Relaxed structures from a DFT study of these cases:
- N on O's site with added H near the interface of amorphous Al2O3 on bixbyite In2O3(001)
- N on O's site near the interface of amorphous Al2O3 on bixbyite In2O3(001)

They can include metastable forms and reference structures, such as a clean host or a free molecule. Learned potentials proposed many of the starting structures, and made any amorphous part.

A periodic cell (Al44HIn48NO137, charge +1, net moment 1 μB), relaxed in r2SCAN:
231
Lattice="10.1571 0 0 0 10.1571 0 0 0 26.5713" pbc="T T T"
O 6.505 4.054 0.12
O 1.968 4.534 0.275
O 3.886 9.485 0.349
In 2.683 7.783 0.956
In 7.881 2.709 1.118
In 0.089 4.975 1.084
In 7.606 7.767 1.146
In 0.217 9.845 1.068
In 5.296 0.584 1.25
In 2.71 2.801 1.238
In 5.349 5.445 1.258
O 9.316 1.254 2.091
O 1.204 6.451 2.139
O 6.312 9.108 2.135
O 4.208 4.043 2.231
O 4.009 6.802 2.336
O 1.722 9.179 2.411
O 3.665 1.348 2.545
O 8.744 4.145 2.482
O 6.795 6.349 2.525
O 9.077 8.672 2.47
O 6.509 1.753 2.624
O 1.373 3.645 2.683
In 7.827 0.131 3.32
In 2.659 5.254 3.311
In 0.48 7.769 3.647
In 9.978 2.68 3.677
In 5.519 7.768 3.665
In 4.918 2.683 3.761
In 2.664 0.16 3.985
In 7.79 5.229 4.056
O 1.347 1.704 4.828
O 6.442 3.683 4.829
O 9.106 6.813 4.799
O 4.002 8.729 4.755
O 8.742 1.272 4.868
O 3.655 4.143 4.906
O 1.729 6.357 4.877
O 6.791 9.197 4.854
O 6.316 6.441 5.236
O 1.25 9.112 5.207
O 4.099 1.338 5.277
O 9.204 4.031 5.259
In 0.151 0.494 6.212
In 2.684 2.704 6.214
In 7.775 2.695 6.221
In 5.218 4.9 6.232
In 0.157 5.584 6.207
In 2.669 7.778 6.204
In 7.751 7.779 6.199
In 5.226 9.966 6.198
O 6.334 1.36 7.181
O 1.262 4.044 7.2
O 4.095 6.438 7.188
O 9.181 9.117 7.172
O 8.726 6.354 7.549
O 3.64 9.203 7.539
O 1.715 1.279 7.576
O 9.11 1.724 7.641
O 6.794 4.119 7.56
O 1.335 6.811 7.639
O 6.408 8.747 7.622
O 4.02 3.66 7.673
In 7.749 0.161 8.383
In 2.675 5.237 8.41
In 0.497 2.699 8.745
In 4.857 7.789 8.731
In 9.939 7.772 8.738
In 5.571 2.698 8.763
In 2.671 0.156 9.089
In 7.769 5.236 9.081
O 6.407 6.817 9.829
O 6.796 1.269 9.945
O 4.019 1.721 9.918
O 9.118 3.655 9.868
O 3.624 6.37 9.944
O 1.314 8.747 9.864
O 8.701 9.2 9.928
O 1.71 4.131 9.983
O 1.244 1.357 10.346
O 6.371 4.051 10.312
O 9.186 6.428 10.334
O 4.075 9.134 10.319
In 5.238 5.604 11.245
In 5.204 0.509 11.293
In 2.673 2.682 11.308
In 7.798 2.699 11.267
In 0.13 4.869 11.296
In 2.656 7.787 11.265
In 7.713 7.777 11.261
In 0.086 9.988 11.257
O 4.138 4.037 12.155
O 6.271 9.115 12.249
O 9.195 1.358 12.392
O 1.21 6.41 12.366
O 6.447 1.786 12.636
O 6.786 6.355 12.613
O 9.063 8.758 12.639
O 1.618 9.162 12.598
O 8.752 4.106 12.65
O 4.005 6.839 12.655
O 3.636 1.324 12.808
O 1.361 3.626 12.753
In 7.684 0.108 13.426
In 2.724 5.251 13.383
In 4.97 2.79 13.757
In 0.359 7.733 13.791
In 10.004 2.723 13.924
In 5.51 7.697 13.9
In 2.513 0.063 14.123
In 7.864 5.306 14.151
O 3.759 4.153 14.825
O 8.864 7.009 14.88
O 6.912 9.013 14.942
N 4.117 9.089 14.927
O 1.171 1.415 15.143
O 6.719 3.584 15.08
O 8.724 1.136 15.204
O 5.783 1.301 15.229
O 6.058 6.129 15.268
O 2.199 6.31 15.257
O 9.328 4.149 15.35
O 1.097 8.905 15.423
Al 7.288 2.024 15.782
Al 7.971 8.102 15.975
Al 4.906 0.1 16.111
Al 0.01 0.156 16.111
H 4.068 2.227 16.259
Al 6.039 4.732 16.286
Al 3.051 4.943 16.285
O 1.572 3.909 16.43
O 3.529 1.442 16.473
Al 0.012 4.779 16.75
Al 1.674 7.282 16.691
Al 1.843 2.168 16.8
O 9.136 9.072 16.939
O 4.628 4.034 17.122
O 0.107 6.507 17.195
O 7.472 4.87 17.41
O 7.056 7.603 17.381
O 0.65 1.066 17.56
O 7.301 2.059 17.551
O 5.587 9.888 17.631
O 2.859 6.113 17.657
O 1.473 8.507 18.021
O 9.752 3.936 18.344
Al 7.599 6.318 18.423
Al 9.869 8.149 18.385
O 2.413 2.827 18.504
Al 7.991 3.453 18.451
Al 4.151 3.212 18.617
Al 5.862 8.284 18.632
Al 6.518 0.823 18.753
O 4.139 8.003 18.991
Al 0.758 0.723 19.32
O 4.999 1.813 19.389
Al 1.073 3.626 19.414
Al 3.345 6.229 19.427
O 6.217 6.599 19.421
Al 2.599 8.729 19.372
O 8.912 6.959 19.462
O 6.824 9.413 19.634
O 9.747 9.547 19.627
O 6.914 3.92 19.733
O 4.284 4.586 19.68
O 2.462 0.286 19.767
O 7.719 1.47 20.032
O 0.297 2.21 20.2
O 1.878 4.912 20.286
O 2.094 7.344 20.313
Al 5.949 5.331 20.626
Al 8.243 9.844 20.69
Al 3.946 1.025 20.801
Al 6.503 2.585 20.943
O 4.293 6.287 21.232
Al 8.579 6.796 21.279
O 3.113 2.5 21.521
Al 3.707 4.264 21.459
Al 9.288 2.287 21.614
O 5.555 1.238 21.747
O 7.322 5.687 21.747
Al 1.666 6.194 21.673
O 5.459 3.96 21.808
O 7.913 8.382 21.816
O 3.745 9.516 21.779
O 9.178 0.553 22.033
O 10.059 6.131 22.025
O 7.776 2.968 22.118
Al 4.004 7.742 22.22
O 0.172 3.415 22.528
O 2.516 4.698 22.725
Al 1.85 2.874 22.843
O 1.5 0.99 22.941
O 2.409 7.381 22.877
Al 6.95 4.249 23.111
Al 2.94 0.011 23.215
Al 0.019 0.088 23.418
Al 9.962 4.974 23.431
Al 6.959 8.306 23.365
Al 5.746 1.198 23.497
O 5.233 7.764 23.505
O 0.117 8.583 23.96
O 6.92 10.037 23.989
O 4.119 0.937 24.127
O 6.176 2.748 24.171
O 8.438 4.678 24.189
O 6.131 5.413 24.174
O 7.962 7.379 24.45
O 1.684 3.159 24.618
O 0.867 5.891 24.576
Al 1.763 7.726 24.56
O 2.496 9.376 24.67
O 9.509 1.074 24.789
Al 4.844 6.379 24.906
Al 2.346 4.889 25.163
O 4.128 4.606 25.328
Al 7.493 5.8 25.288
Al 7.942 0.37 25.387
Al 9.458 7.782 25.406
O 3.147 6.83 25.453
Al 0.486 2.268 25.589
Al 5.286 3.287 25.589
Al 3.241 0.493 25.762
O 6.032 6.754 26.299
O 0.889 8.087 26.329
O 8.622 9.163 26.314
O 4.235 2.025 26.438
O 1.606 1.186 26.54
O 6.951 1.195 26.518
O 9.601 3.243 26.562
O 8.802 6.353 26.556

A periodic cell (Al44HIn48NO137, charge +1, net moment 1 μB), relaxed in r2SCAN:
231
Lattice="10.1571 0 0 0 10.1571 0 0 0 26.5713" pbc="T T T"
O 6.504 4.06 0.117
O 1.97 4.536 0.281
O 3.887 9.492 0.347
In 2.686 7.789 0.954
In 7.883 2.716 1.115
In 0.09 4.982 1.082
In 7.606 7.773 1.145
In 0.219 9.849 1.065
In 5.299 0.59 1.247
In 2.712 2.802 1.239
In 5.351 5.451 1.257
O 9.32 1.259 2.091
O 1.206 6.455 2.139
O 6.314 9.114 2.137
O 4.212 4.047 2.23
O 4.012 6.808 2.338
O 1.726 9.184 2.411
O 3.671 1.352 2.547
O 8.748 4.15 2.482
O 6.799 6.353 2.525
O 9.08 8.676 2.47
O 6.514 1.758 2.623
O 1.379 3.647 2.687
In 7.832 0.137 3.318
In 2.664 5.259 3.309
In 0.486 7.775 3.645
In 9.984 2.683 3.677
In 5.525 7.771 3.665
In 4.925 2.689 3.759
In 2.672 0.164 3.986
In 7.797 5.234 4.055
O 1.355 1.708 4.829
O 6.451 3.686 4.83
O 9.115 6.818 4.799
O 4.011 8.734 4.758
O 8.75 1.276 4.87
O 3.663 4.148 4.906
O 1.738 6.364 4.878
O 6.8 9.202 4.854
O 6.326 6.447 5.237
O 1.259 9.116 5.21
O 4.11 1.343 5.278
O 9.213 4.037 5.259
In 0.162 0.499 6.215
In 2.693 2.71 6.212
In 7.786 2.699 6.223
In 5.228 4.903 6.231
In 0.167 5.59 6.206
In 2.679 7.783 6.205
In 7.764 7.786 6.198
In 5.239 9.971 6.199
O 6.347 1.362 7.19
O 1.272 4.05 7.199
O 4.107 6.443 7.188
O 9.193 9.123 7.178
O 8.739 6.364 7.548
O 3.657 9.206 7.544
O 1.729 1.284 7.577
O 9.121 1.728 7.646
O 6.803 4.123 7.558
O 1.346 6.818 7.642
O 6.424 8.752 7.624
O 4.03 3.662 7.673
In 7.762 0.165 8.395
In 2.687 5.242 8.408
In 0.511 2.703 8.745
In 4.876 7.792 8.732
In 9.954 7.781 8.74
In 5.579 2.697 8.762
In 2.701 0.169 9.089
In 7.778 5.249 9.074
O 6.421 6.826 9.841
O 4.038 1.725 9.933
O 9.127 3.668 9.859
O 3.64 6.377 9.94
O 1.34 8.757 9.862
O 8.722 9.209 9.941
O 6.804 1.266 9.963
O 1.726 4.132 9.979
O 1.276 1.365 10.344
O 6.377 4.059 10.297
O 9.196 6.438 10.333
O 4.11 9.144 10.329
In 5.238 5.59 11.242
In 5.21 0.522 11.331
In 2.694 2.689 11.319
In 7.792 2.72 11.257
In 0.146 4.875 11.281
In 2.68 7.803 11.261
In 7.733 7.782 11.271
In 0.14 9.991 11.258
O 4.155 4.02 12.172
O 9.233 1.393 12.34
O 1.237 6.419 12.326
O 6.301 9.133 12.313
O 8.76 4.111 12.636
O 6.783 6.365 12.607
O 4.008 6.836 12.644
O 9.105 8.774 12.637
O 1.675 9.18 12.626
O 6.45 1.815 12.662
O 1.366 3.642 12.746
O 3.642 1.317 12.842
In 7.765 0.169 13.341
In 2.727 5.255 13.373
In 0.428 7.734 13.776
In 4.921 2.741 13.854
In 10.016 2.732 13.915
In 5.486 7.668 13.891
In 7.851 5.271 14.129
In 2.548 0.069 14.218
O 3.802 4.247 14.82
O 8.923 6.957 14.803
O 7.122 8.92 14.93
N 4.221 9.095 14.973
O 1.089 1.401 15.09
O 6.637 3.52 15.104
O 8.681 1.093 15.177
O 2.154 6.328 15.24
O 5.859 1.078 15.25
O 6.139 6.135 15.252
O 9.261 4.102 15.356
O 1.097 8.899 15.442
H 6.603 9.613 15.381
Al 7.266 1.986 15.794
Al 8.138 7.945 16.029
Al -0.001 0.166 16.103
Al 4.668 0.249 16.258
Al 6.015 4.737 16.281
Al 3.028 4.938 16.288
O 3.367 1.349 16.398
O 1.544 3.9 16.381
Al 10.142 4.757 16.728
Al 1.62 7.282 16.689
Al 1.864 2.152 16.767
O 9.156 9.063 16.956
O 4.6 4.136 17.14
O 0.025 6.505 17.154
O 7.459 4.862 17.401
O 7.091 7.581 17.376
O 0.608 1.092 17.544
O 7.295 2.044 17.557
O 5.581 9.879 17.623
O 2.775 6.107 17.656
O 1.443 8.487 18.041
O 9.736 3.942 18.334
Al 7.979 3.447 18.442
Al 7.606 6.295 18.441
Al 9.854 8.177 18.435
O 2.391 2.841 18.484
Al 4.13 3.209 18.567
Al 5.858 8.273 18.616
Al 6.505 0.813 18.755
O 4.127 7.984 18.961
Al 0.754 0.742 19.297
O 4.982 1.813 19.366
Al 1.059 3.634 19.396
Al 3.3 6.205 19.418
O 6.212 6.598 19.413
Al 2.598 8.726 19.367
O 8.912 6.961 19.481
O 6.826 9.4 19.623
O 9.739 9.57 19.642
O 6.912 3.927 19.729
O 4.258 4.567 19.677
O 2.455 0.287 19.752
O 7.7 1.465 20.036
O 0.287 2.221 20.196
O 1.849 4.932 20.265
O 2.096 7.355 20.33
Al 5.931 5.337 20.621
Al 8.229 9.855 20.697
Al 3.935 1.03 20.784
Al 6.498 2.592 20.938
O 4.291 6.281 21.225
Al 8.571 6.8 21.295
O 3.103 2.496 21.518
Al 3.705 4.253 21.45
Al 9.285 2.293 21.615
O 5.545 1.243 21.735
O 7.308 5.693 21.746
Al 1.659 6.193 21.676
O 5.455 3.96 21.805
O 7.903 8.39 21.822
O 3.738 9.516 21.77
O 9.166 0.562 22.04
O 10.052 6.135 22.036
O 7.772 2.976 22.112
Al 3.995 7.739 22.208
O 0.166 3.414 22.536
O 2.506 4.696 22.704
Al 1.845 2.876 22.84
O 1.495 0.991 22.942
O 2.408 7.375 22.884
Al 6.945 4.257 23.105
Al 2.937 0.013 23.208
Al 0.014 0.092 23.417
Al 9.96 4.974 23.437
Al 6.948 8.312 23.367
Al 5.739 1.205 23.487
O 5.223 7.766 23.501
O 0.115 8.586 23.961
O 6.911 10.043 23.989
O 4.114 0.942 24.121
O 6.172 2.752 24.166
O 8.433 4.683 24.189
O 6.126 5.418 24.174
O 7.955 7.385 24.45
O 1.686 3.164 24.618
O 0.867 5.889 24.581
Al 1.762 7.73 24.562
O 2.496 9.38 24.667
O 9.507 1.077 24.792
Al 4.839 6.386 24.902
Al 2.343 4.891 25.171
O 4.124 4.611 25.322
Al 7.488 5.804 25.286
Al 7.938 0.376 25.384
Al 9.453 7.788 25.405
O 3.144 6.836 25.462
Al 0.486 2.271 25.587
Al 5.284 3.293 25.583
Al 3.241 0.497 25.756
O 6.029 6.76 26.298
O 0.885 8.093 26.331
O 8.618 9.169 26.313
O 4.236 2.03 26.435
O 1.607 1.19 26.54
O 6.952 1.202 26.519
O 9.604 3.249 26.561
O 8.8 6.358 26.555

A periodic cell (Al44HIn48NO137, charge +1, net moment 1 μB), relaxed in r2SCAN:
231
Lattice="10.1571 0 0 0 10.1571 0 0 0 26.5713" pbc="T T T"
O 6.492 4.035 0.133
O 1.996 4.513 0.31
O 3.9 9.488 0.347
In 2.702 7.789 0.958
In 7.897 2.708 1.119
In 0.104 4.966 1.103
In 7.621 7.77 1.149
In 0.233 9.851 1.069
In 5.312 0.585 1.248
In 2.723 2.774 1.259
In 5.373 5.444 1.276
O 9.333 1.256 2.097
O 1.218 6.449 2.143
O 6.325 9.107 2.137
O 4.219 4.04 2.237
O 4.025 6.802 2.341
O 1.736 9.181 2.414
O 8.752 4.144 2.486
O 6.816 6.354 2.533
O 9.092 8.674 2.471
O 3.684 1.337 2.554
O 6.522 1.752 2.63
O 1.384 3.638 2.696
In 7.84 0.132 3.324
In 2.673 5.253 3.316
In 0.493 7.769 3.65
In 9.987 2.679 3.689
In 5.532 7.772 3.672
In 4.934 2.683 3.768
In 2.675 0.159 3.997
In 7.803 5.231 4.066
O 1.358 1.703 4.836
O 6.454 3.687 4.835
O 9.118 6.817 4.805
O 4.013 8.73 4.764
O 8.751 1.274 4.875
O 3.668 4.145 4.911
O 1.741 6.36 4.883
O 6.803 9.201 4.858
O 6.327 6.446 5.241
O 1.258 9.112 5.213
O 4.109 1.342 5.283
O 9.214 4.035 5.266
In 0.161 0.495 6.222
In 2.693 2.71 6.221
In 7.783 2.699 6.231
In 5.227 4.905 6.24
In 0.167 5.59 6.217
In 2.678 7.781 6.214
In 7.763 7.784 6.206
In 5.237 9.971 6.206
O 6.341 1.367 7.191
O 1.271 4.05 7.204
O 4.106 6.445 7.198
O 9.19 9.121 7.185
O 3.648 9.21 7.548
O 1.722 1.287 7.582
O 9.116 1.725 7.646
O 6.801 4.127 7.567
O 8.733 6.36 7.556
O 6.418 8.753 7.625
O 4.027 3.668 7.679
O 1.343 6.818 7.651
In 7.754 0.167 8.396
In 2.686 5.245 8.42
In 0.499 2.706 8.748
In 4.869 7.8 8.739
In 5.577 2.709 8.774
In 9.944 7.777 8.754
In 2.683 0.171 9.098
In 7.767 5.251 9.091
O 6.415 6.841 9.847
O 4.024 1.734 9.927
O 9.116 3.659 9.866
O 1.322 8.765 9.868
O 8.701 9.207 9.945
O 6.799 1.275 9.957
O 1.71 4.138 9.982
O 3.639 6.381 9.956
O 6.371 4.069 10.319
O 9.181 6.439 10.341
O 4.096 9.155 10.327
O 1.244 1.366 10.353
In 5.21 0.532 11.32
In 2.672 2.699 11.308
In 7.794 2.707 11.277
In 0.127 4.872 11.29
In 5.247 5.629 11.27
In 2.674 7.809 11.258
In 7.716 7.791 11.293
In 0.087 9.997 11.269
O 4.13 4.058 12.151
O 1.23 6.423 12.302
O 6.271 9.142 12.311
O 9.2 1.364 12.406
O 8.755 4.111 12.64
O 6.772 6.381 12.627
O 1.621 9.161 12.61
O 6.442 1.814 12.652
O 4.014 6.906 12.688
O 9.076 8.767 12.662
O 3.613 1.344 12.806
O 1.362 3.641 12.765
In 2.726 5.291 13.35
In 7.696 0.125 13.463
In 4.923 2.798 13.792
In 0.394 7.703 13.776
In 10.012 2.722 13.931
In 5.496 7.784 13.964
In 2.502 0.069 14.121
In 7.825 5.283 14.13
O 3.824 4.3 14.804
O 8.915 6.931 14.829
O 7.018 8.996 15.014
N 4.129 9.23 15.029
O 6.64 3.637 15.074
O 8.688 1.16 15.219
O 5.73 1.322 15.197
O 1.168 1.39 15.161
O 2.064 6.316 15.202
O 9.253 4.095 15.348
O 6.1 6.224 15.291
O 1.08 8.876 15.461
Al 7.237 2.08 15.753
Al 8.045 7.962 15.967
Al 10.14 0.151 16.127
Al 4.65 0.401 16.227
Al 2.994 4.944 16.239
Al 5.929 4.795 16.267
O 1.538 3.892 16.397
Al 1.561 7.321 16.642
H 6.582 9.691 16.56
Al 10.125 4.756 16.709
O 3.513 1.549 16.835
Al 1.843 2.141 16.841
O 9.124 9.041 16.934
O 4.537 4.182 17.174
O 0.016 6.486 17.174
O 5.974 9.984 17.299
O 7.373 4.899 17.394
O 7.105 7.589 17.419
O 7.26 2.113 17.525
O 0.606 1.031 17.577
O 2.769 6.156 17.57
O 1.4 8.413 18.113
O 9.641 3.895 18.27
Al 7.901 3.501 18.405
Al 9.794 8.137 18.41
Al 4.02 3.041 18.463
Al 7.547 6.279 18.475
O 2.246 2.848 18.552
Al 5.906 8.255 18.633
O 4.236 8.575 18.593
Al 6.576 0.877 18.737
Al 0.744 0.67 19.334
O 4.979 1.72 19.315
Al 2.898 5.796 19.276
Al 2.7 8.704 19.29
Al 0.871 3.58 19.377
O 6.132 6.618 19.448
O 8.87 6.932 19.497
O 6.812 9.449 19.575
O 9.692 9.521 19.648
O 6.884 3.956 19.74
O 4.02 4.436 19.711
O 2.412 0.226 19.831
O 7.726 1.484 20.024
O 1.45 5.065 20.058
O 0.24 2.157 20.215
O 2.519 7.245 20.309
Al 5.984 5.375 20.724
Al 8.208 9.842 20.7
Al 3.979 0.956 20.783
Al 6.547 2.58 20.954
Al 8.601 6.806 21.317
Al 3.847 4.199 21.537
O 4.502 6.101 21.511
Al 9.3 2.245 21.646
O 3.189 2.43 21.587
O 5.609 1.2 21.72
Al 1.675 6.175 21.65
O 5.552 3.881 21.821
O 7.395 5.656 21.777
O 7.858 8.377 21.809
O 3.805 9.466 21.781
O 9.165 0.515 22.053
O 7.809 2.937 22.14
O 10.086 6.178 22.063
Al 4.03 7.657 22.197
O 0.172 3.391 22.531
O 2.432 4.666 22.485
Al 1.856 2.842 22.802
O 1.51 0.961 22.94
O 2.412 7.356 22.855
Al 7.005 4.213 23.144
Al 2.972 10.142 23.192
Al 0.034 0.068 23.425
Al 10.004 4.962 23.433
Al 6.944 8.31 23.388
Al 5.762 1.187 23.48
O 5.226 7.772 23.553
O 0.135 8.565 23.963
O 6.933 10.037 24
O 4.139 0.923 24.117
O 6.206 2.725 24.182
O 8.486 4.672 24.21
O 6.173 5.395 24.183
O 7.978 7.387 24.452
O 1.708 3.186 24.584
O 0.922 5.867 24.573
Al 1.788 7.709 24.552
O 2.522 9.357 24.655
O 9.528 1.075 24.787
Al 4.87 6.377 24.885
O 4.128 4.586 25.234
Al 2.361 4.895 25.224
Al 7.524 5.808 25.287
Al 7.959 0.379 25.388
Al 9.473 7.794 25.415
O 3.166 6.811 25.472
Al 0.513 2.279 25.569
Al 5.288 3.281 25.578
Al 3.26 0.483 25.744
O 6.051 6.738 26.302
O 0.908 8.085 26.331
O 8.641 9.171 26.317
O 4.245 2.022 26.434
O 1.626 1.189 26.522
O 6.973 1.19 26.531
O 9.629 3.242 26.563
O 8.825 6.356 26.558

A periodic cell (Al44HIn48NO137), relaxed in r2SCAN:
231
Lattice="10.1571 0 0 0 10.1571 0 0 0 26.5713" pbc="T T T"
O 9.609 3.153 0.009
O 6.582 3.997 0.154
O 1.979 4.527 0.204
O 3.881 9.4 0.344
In 2.655 7.711 0.921
In 0.108 4.926 1.028
In 7.595 7.705 1.136
In 0.214 9.787 1.078
In 7.896 2.655 1.155
In 2.721 2.793 1.181
In 5.299 5.381 1.175
In 5.275 0.529 1.261
O 9.318 1.202 2.118
O 1.181 6.403 2.135
O 6.309 9.063 2.13
O 4.198 4.003 2.233
O 3.986 6.755 2.3
O 1.716 9.121 2.416
O 3.645 1.316 2.534
O 8.762 4.123 2.486
O 6.75 6.294 2.501
O 9.06 8.622 2.469
O 6.493 1.706 2.642
O 1.378 3.603 2.645
In 7.82 0.094 3.326
In 2.641 5.222 3.297
In 0.469 7.733 3.643
In 5.487 7.73 3.637
In 9.975 2.673 3.673
In 4.9 2.659 3.754
In 2.637 0.145 3.972
In 7.77 5.214 4.034
O 3.982 8.711 4.742
O 1.329 1.701 4.83
O 6.418 3.678 4.823
O 9.079 6.804 4.801
O 6.762 9.182 4.846
O 8.721 1.269 4.871
O 3.634 4.136 4.904
O 1.713 6.342 4.878
O 6.292 6.436 5.224
O 1.221 9.109 5.204
O 4.066 1.332 5.273
O 9.187 4.03 5.26
In 0.125 0.499 6.214
In 2.658 2.712 6.214
In 7.75 2.702 6.218
In 5.191 4.907 6.225
In 0.125 5.593 6.216
In 2.64 7.783 6.203
In 7.722 7.78 6.194
In 5.201 9.964 6.184
O 6.297 1.376 7.172
O 1.24 4.063 7.204
O 4.071 6.453 7.198
O 9.143 9.132 7.167
O 3.603 9.225 7.532
O 1.678 1.306 7.577
O 9.08 1.741 7.643
O 6.768 4.141 7.559
O 8.694 6.374 7.556
O 1.3 6.832 7.646
O 6.375 8.76 7.613
O 3.988 3.682 7.67
In 7.707 0.187 8.381
In 2.652 5.269 8.421
In 0.454 2.738 8.748
In 4.819 7.825 8.737
In 5.542 2.736 8.762
In 9.897 7.805 8.751
In 2.639 0.202 9.089
In 7.715 5.285 9.093
O 6.363 6.87 9.845
O 6.759 1.323 9.935
O 3.975 1.787 9.932
O 9.072 3.707 9.861
O 1.271 8.804 9.851
O 8.65 9.241 9.922
O 1.67 4.184 9.983
O 3.593 6.414 9.974
O 1.214 1.42 10.347
O 6.307 4.112 10.315
O 9.126 6.487 10.349
O 4.043 9.198 10.303
In 0.034 10.065 11.247
In 5.166 0.584 11.3
In 2.639 2.761 11.32
In 7.739 2.764 11.279
In 0.08 4.929 11.292
In 5.208 5.674 11.301
In 7.631 7.845 11.298
In 2.63 7.864 11.267
O 4.1 4.111 12.234
O 1.19 6.475 12.333
O 6.179 9.185 12.269
O 9.132 1.431 12.378
O 6.368 1.873 12.63
O 8.693 4.189 12.637
O 6.709 6.435 12.65
O 9.003 8.856 12.606
O 1.608 9.254 12.569
O 1.313 3.713 12.748
O 3.95 6.94 12.717
O 3.597 1.425 12.825
In 7.586 0.175 13.434
In 2.679 5.327 13.39
In 0.289 7.804 13.71
In 9.925 2.812 13.913
In 4.905 2.858 13.861
In 2.502 0.199 14.112
In 5.363 7.77 14.088
In 7.773 5.351 14.174
O 8.868 7.043 14.797
O 3.647 4.311 14.947
O 6.906 8.985 14.909
O 1.125 1.611 15.132
O 6.649 3.575 15.059
O 5.724 1.234 15.179
O 8.652 1.205 15.169
O 0.96 9.168 15.229
O 9.252 4.206 15.344
O 5.994 6.085 15.294
O 2.042 6.547 15.282
N 3.755 9.002 15.303
Al 7.181 2.014 15.802
Al 8.032 8.131 15.938
Al 4.742 0.142 16.141
Al 10.079 0.328 16.074
Al 2.244 8.139 16.075
Al 2.8 5.194 16.256
O 3.474 1.555 16.432
Al 5.979 4.69 16.357
H 4.112 2.341 16.522
O 1.43 4.098 16.532
Al 1.815 2.317 16.793
Al 9.951 4.838 16.827
O 9.157 9.156 16.88
O 4.892 3.575 17.159
O 7.088 7.609 17.299
O 7.479 4.794 17.4
O 9.594 6.487 17.36
O 0.654 1.141 17.532
O 7.37 1.992 17.555
O 3.413 5.976 17.636
O 5.618 9.922 17.573
O 1.57 8.433 17.734
Al 7.826 6.34 18.278
Al 9.907 8.117 18.252
O 2.404 2.877 18.521
Al 7.975 3.41 18.468
O 9.732 3.929 18.451
Al 5.963 8.273 18.525
Al 6.54 0.793 18.734
Al 4.174 3.162 18.671
O 4.253 8.103 18.954
O 6.246 6.468 19.246
Al 2.624 8.674 19.157
Al 0.803 0.728 19.28
Al 3.816 6.321 19.323
O 5.001 1.727 19.427
Al 1.085 3.61 19.511
O 9.846 9.517 19.548
O 8.877 7.096 19.561
O 6.906 9.363 19.555
O 2.487 0.201 19.678
O 6.906 3.824 19.756
O 4.286 4.524 19.754
O 7.735 1.405 20.043
O 2.159 7.218 20.016
O 0.333 2.158 20.235
O 1.858 4.721 20.647
Al 6.013 5.257 20.574
Al 8.3 9.805 20.629
Al 3.98 0.941 20.787
Al 6.541 2.508 20.971
O 4.446 6.361 21.144
Al 8.524 6.825 21.28
Al 1.553 6.327 21.405
O 3.13 2.382 21.524
Al 3.706 4.169 21.532
Al 9.364 2.247 21.664
O 7.324 5.662 21.735
O 5.589 1.168 21.776
O 5.502 3.91 21.824
O 7.875 8.404 21.835
O 3.755 9.467 21.771
O 9.223 0.496 22.014
O 10.031 6.154 21.976
O 7.836 2.928 22.131
Al 4.048 7.705 22.196
O 0.268 3.374 22.587
O 2.393 7.277 22.705
Al 1.949 2.778 22.942
O 1.508 0.915 22.968
Al 6.956 4.217 23.086
O 2.889 4.407 23.105
Al 2.958 10.117 23.199
Al 0.027 0.016 23.41
Al 9.984 4.96 23.371
Al 6.95 8.298 23.375
Al 5.74 1.159 23.518
O 5.236 7.731 23.52
O 0.14 8.505 23.933
O 6.904 10.002 24.03
O 4.109 0.886 24.14
O 8.462 4.669 24.149
O 6.193 2.7 24.193
O 6.137 5.362 24.175
O 7.97 7.358 24.439
O 0.925 5.816 24.491
Al 1.776 7.597 24.456
O 2.538 9.248 24.616
O 1.725 2.987 24.715
O 9.502 0.993 24.786
Al 4.884 6.354 24.905
Al 2.459 4.765 25.039
Al 7.521 5.768 25.258
O 3.171 6.742 25.325
Al 7.936 0.324 25.407
Al 9.473 7.746 25.398
Al 0.476 2.16 25.612
O 4.247 4.586 25.603
Al 5.36 3.208 25.65
Al 3.228 0.394 25.75
O 6.074 6.738 26.288
O 0.903 8.017 26.306
O 8.635 9.114 26.321
O 4.25 1.943 26.446
O 6.952 1.148 26.545
O 8.825 6.307 26.53
O 1.595 1.062 26.558
